Relaxed surfaces of Tc3Co (P63/mmc)

Miller indices refer to the conventional cell with roughly a = 5.3 Å, c = 4.3 Å. A slab's termination, or an adsorbate's site, needn't be the most stable one. Unless it was free, the lattice is the bulk crystal's, which may come from another functional.

A (0001) slab (6 Co and 18 Tc atoms), relaxed in r2SCAN:
24
Lattice="5.3273 0 0 -2.6636 4.6135 0 0 0 25.0995" pbc="T T F"
Tc 0 1.546 7.306
Co 2.664 1.538 7.321
Tc -1.324 3.84 7.306
Tc 1.324 3.84 7.306
Tc 1.324 0.764 9.317
Tc 4.003 0.764 9.317
Co 0 3.076 9.308
Tc 2.664 3.085 9.317
Tc 0 1.545 11.519
Co 2.664 1.538 11.452
Tc -1.326 3.841 11.519
Tc 1.326 3.841 11.519
Tc 1.338 0.772 13.581
Tc 3.99 0.772 13.581
Co 0 3.076 13.647
Tc 2.664 3.069 13.581
Tc 0 1.529 15.782
Co 2.664 1.538 15.792
Tc -1.34 3.849 15.782
Tc 1.34 3.849 15.782
Tc 1.339 0.773 17.793
Tc 3.988 0.773 17.793
Co 0 3.076 17.778
Tc 2.664 3.067 17.793

A (10-10) slab (6 Co and 18 Tc atoms), relaxed in r2SCAN:
24
Lattice="4.2638 0 0 0 5.3273 0 0 0 26.743" pbc="T T F"
Tc 3.198 2.664 7.294
Co 3.198 0 7.36
Tc 1.066 1.336 8
Tc 1.066 3.992 8
Tc 3.198 1.349 9.517
Tc 3.198 3.979 9.517
Co 1.066 0 10.282
Tc 1.066 2.664 10.28
Co 3.198 2.664 11.83
Tc 3.198 0 11.856
Tc 1.066 1.331 12.608
Tc 1.066 3.996 12.608
Tc 3.198 1.331 14.135
Tc 3.198 3.996 14.135
Tc 1.066 0 14.887
Co 1.066 2.664 14.913
Co 3.198 0 16.461
Tc 3.198 2.664 16.463
Tc 1.066 1.349 17.226
Tc 1.066 3.979 17.226
Tc 3.198 1.336 18.743
Tc 3.198 3.992 18.743
Co 1.066 0 19.383
Tc 1.066 2.664 19.449

A (20-21) slab (12 Co and 36 Tc atoms), relaxed in r2SCAN:
48
Lattice="5.3273 0 0 2.6636 9.6956 0 0 0 24.9227" pbc="T T F"
Tc 5.327 0.18 7.335
Co 2.664 0.26 7.341
Tc 3.965 5.079 7.306
Tc 6.69 5.079 7.306
Tc 1.386 2.464 7.599
Tc 3.941 2.464 7.599
Tc 5.327 7.356 7.574
Co 2.664 7.238 7.665
Tc 5.327 3.93 9.238
Co 2.664 3.954 9.246
Tc 3.99 8.822 9.241
Tc 6.665 8.822 9.241
Co 5.327 1.334 9.52
Tc 2.664 1.36 9.554
Tc 4.015 6.18 9.557
Tc 6.639 6.18 9.557
Co 2.664 7.689 11.247
Tc 1.325 2.862 11.292
Tc 4.003 2.862 11.292
Tc 5.327 7.713 11.304
Tc 1.325 0.242 11.635
Tc 4.002 0.242 11.635
Tc 2.664 5.089 11.623
Co 5.327 5.097 11.595
Tc 2.664 1.771 13.3
Co 5.327 1.763 13.328
Tc 4.002 6.617 13.287
Tc 6.652 6.617 13.287
Tc 1.325 3.998 13.631
Tc 4.003 3.998 13.631
Tc 2.664 8.842 13.619
Co 5.327 8.866 13.675
Tc 1.312 0.68 15.366
Tc 4.015 0.68 15.366
Tc 2.664 5.5 15.369
Co 5.327 5.526 15.402
Co 2.664 2.906 15.677
Tc 5.327 2.93 15.685
Tc 4.001 7.734 15.682
Tc 6.654 7.734 15.682
Tc 1.386 4.396 17.324
Tc 3.941 4.396 17.324
Tc 2.664 9.2 17.349
Co 5.327 9.317 17.257
Tc 1.362 1.781 17.616
Tc 3.965 1.781 17.616
Co 2.664 6.6 17.582
Tc 5.327 6.68 17.588

A (30-31) slab (16 Co and 48 Tc atoms), relaxed in r2SCAN:
64
Lattice="5.3273 0 0 2.6636 13.5979 0 0 0 25.29" pbc="T T F"
Tc 2.664 1.92 7.305
Tc 3.973 13.297 7.316
Tc 6.682 13.297 7.316
Co 5.327 1.905 7.4
Tc 3.932 10.787 7.985
Tc 6.722 10.787 7.985
Tc 5.327 8.526 8.062
Co 2.664 8.572 8.054
Tc 1.326 3.741 8.652
Tc 4.001 3.741 8.652
Tc 2.664 6.017 8.66
Co 5.327 5.958 8.77
Tc 1.35 1.16 9.374
Tc 3.977 1.16 9.374
Co 2.664 12.504 9.411
Tc 5.327 12.498 9.407
Tc 3.996 7.743 10.112
Tc 6.658 7.743 10.112
Tc 2.664 9.978 10.096
Co 5.327 9.964 10.061
Co 5.327 2.923 10.796
Tc 2.664 2.962 10.809
Tc 1.35 5.194 10.82
Tc 3.978 5.194 10.82
Co 2.664 0.402 11.546
Tc 5.327 0.391 11.577
Tc 4.004 11.733 11.579
Tc 6.651 11.733 11.579
Tc 2.664 6.94 12.295
Co 5.327 6.919 12.277
Tc 4.004 9.197 12.304
Tc 6.651 9.197 12.304
Tc 1.34 2.151 12.986
Tc 3.987 2.151 12.986
Co 2.664 4.429 13.013
Tc 5.327 4.407 12.995
Co 5.327 10.945 13.744
Tc 2.664 10.957 13.713
Tc 4.004 13.212 13.711
Tc 6.651 13.212 13.711
Tc 1.314 6.153 14.47
Tc 4.013 6.153 14.47
Co 2.664 8.424 14.494
Tc 5.327 8.386 14.481
Co 2.664 1.384 15.228
Tc 5.327 1.37 15.194
Tc 1.333 3.605 15.178
Tc 3.994 3.605 15.178
Tc 4.014 10.188 15.916
Tc 6.641 10.188 15.916
Co 2.664 12.442 15.879
Tc 5.327 12.447 15.883
Co 2.664 5.39 16.52
Tc 5.327 5.331 16.63
Tc 3.99 7.606 16.638
Tc 6.665 7.606 16.638
Tc 2.664 2.821 17.228
Co 5.327 2.775 17.236
Tc 1.268 0.561 17.305
Tc 4.059 0.561 17.305
Co 2.664 9.443 17.89
Tc 5.327 9.428 17.985
Tc 3.973 11.649 17.974
Tc 6.682 11.649 17.974
